Relaxed structures from a DFT study of interstitial Al in Al3Ni (Pnma)

They can include metastable forms and reference structures, such as a clean host or a free molecule. Learned potentials proposed many of the starting structures, and made any amorphous part.

A periodic cell (Al97Ni32), relaxed in r2SCAN:
129
Lattice="-13.1669 0 0 -6.5835 -7.3073 -9.5349 6.5835 -7.3073 9.5349" pbc="T T T"
Al -15.319 -6.897 -8.886
Al -8.804 -6.883 -8.921
Al -18.528 -6.862 -7.773
Al -12.035 -6.896 -7.82
Ni -5.719 -9.258 -6.975
Ni -12.287 -9.133 -6.902
Al -9.802 -5.478 -6.772
Al -16.375 -5.449 -6.762
Al -7.674 -7.741 -6.555
Al -14.263 -7.72 -6.53
Al -4.422 -7.668 -5.459
Al -10.988 -7.715 -5.441
Al -13.096 -5.47 -5.191
Al -6.521 -5.507 -5.2
Al -4.413 -10.274 -5.106
Ni -9.024 -9.127 -5.064
Ni -15.559 -9.101 -5.038
Ni -10.722 -5.488 -4.533
Ni -4.144 -5.467 -4.513
Al -13.195 -9.137 -4.391
Al -6.708 -9.066 -4.351
Al -15.314 -11.375 -4.166
Al -15.335 -6.872 -4.175
Al -8.753 -6.892 -4.153
Al -8.79 -11.366 -4.109
Al -8.75 -4.079 -4.139
Al -15.323 -4.047 -4.141
Al -12.034 -11.377 -3.054
Al -12.026 -6.909 -3.067
Al -12.029 -4.062 -3.055
Al -5.484 -4.07 -3.064
Al -5.471 -11.42 -2.985
Al -5.455 -6.884 -3.045
Al -9.929 -9.138 -2.812
Al -3.317 -9.139 -2.771
Ni -14.016 -5.49 -2.729
Ni -7.45 -5.487 -2.664
Ni -5.713 -9.145 -2.158
Ni -12.301 -9.148 -2.139
Ni -12.302 -1.803 -2.138
Ni -5.737 -1.829 -2.148
Al -9.816 -12.773 -1.997
Al -3.217 -12.768 -1.99
Al -9.833 -5.489 -1.979
Al -3.218 -5.472 -2.027
Al -14.269 -10.578 -1.763
Al -7.709 -10.548 -1.756
Al -14.322 -7.773 -1.835
Al -7.699 -7.731 -1.784
Al -14.234 -3.277 -1.684
Al -7.717 -3.254 -1.74
Al -4.415 -10.557 -0.656
Al -10.983 -10.545 -0.669
Al -10.969 -7.712 -0.683
Al -4.401 -7.74 -0.682
Al -10.867 -3.219 -0.743
Al -4.441 -3.248 -0.697
Al -13.077 -5.782 -0.575
Al -13.092 -12.863 -0.431
Al -6.532 -12.789 -0.411
Al -6.511 -5.48 -0.43
Ni -2.43 -9.162 -0.308
Ni -9.01 -9.121 -0.292
Ni -8.986 -1.827 -0.256
Ni -2.454 -1.823 -0.312
Ni -10.701 -12.768 0.243
Ni -4.149 -12.79 0.248
Ni -4.14 -5.511 0.21
Al -0.057 -9.145 0.348
Al -0.086 -1.279 0.273
Al -6.632 -9.143 0.372
Ni -10.807 -5.412 0.352
Al -6.624 -1.835 0.39
Al -8.739 -11.357 0.623
Al -2.151 -11.389 0.616
Al -8.727 -6.88 0.564
Al -2.153 -6.927 0.615
Al -8.752 -4.075 0.684
Al -2.32 -4.087 0.671
Al 0.25 -3.664 0.776
Al -5.454 -11.383 1.72
Al 1.121 -11.375 1.696
Al 1.115 -7.011 1.676
Al -5.402 -6.926 1.699
Al -5.398 -4.062 1.706
Al -3.333 -9.151 1.955
Al -9.926 -9.093 1.967
Ni -7.337 -5.499 2.044
Al -9.904 -1.869 2.013
Al -3.339 -1.824 1.963
Ni -7.432 -12.782 2.099
Ni -0.84 -12.81 2.08
Ni -0.803 -5.474 2.099
Ni -5.707 -9.152 2.621
Ni 0.843 -9.159 2.63
Al 1.471 -4.556 2.657
Al -9.519 -5.759 2.838
Al -3.201 -5.533 2.799
Al -1.118 -10.579 3.008
Al -7.701 -10.544 3.003
Al -7.63 -7.75 3
Al -1.142 -7.74 3.013
Al -7.657 -3.246 3.009
Al -1.149 -3.278 3.073
Al -4.413 -10.565 4.099
Al 2.17 -10.556 4.091
Al 2.118 -7.762 4.128
Al -4.423 -7.735 4.1
Al -4.406 -3.254 4.093
Al -6.517 -5.483 4.337
Ni -2.442 -9.163 4.466
Ni -9.014 -9.128 4.479
Al -0.109 -5.599 4.48
Ni 2.371 -5.403 4.857
Ni -4.154 -5.49 5.016
Al -6.636 -9.152 5.154
Al -0.082 -9.146 5.152
Al -8.802 -6.863 5.349
Al -2.227 -6.939 5.43
Al -5.458 -6.892 6.487
Al 1.165 -6.895 6.493
Al 3.213 -9.157 6.711
Al -3.346 -9.134 6.696
Ni -7.445 -5.488 6.841
Ni -0.861 -5.494 6.865
Al -7.791 -7.734 7.639
Al -1.113 -7.723 7.792
Al -4.324 -7.697 8.841
Al 2.156 -7.719 8.855
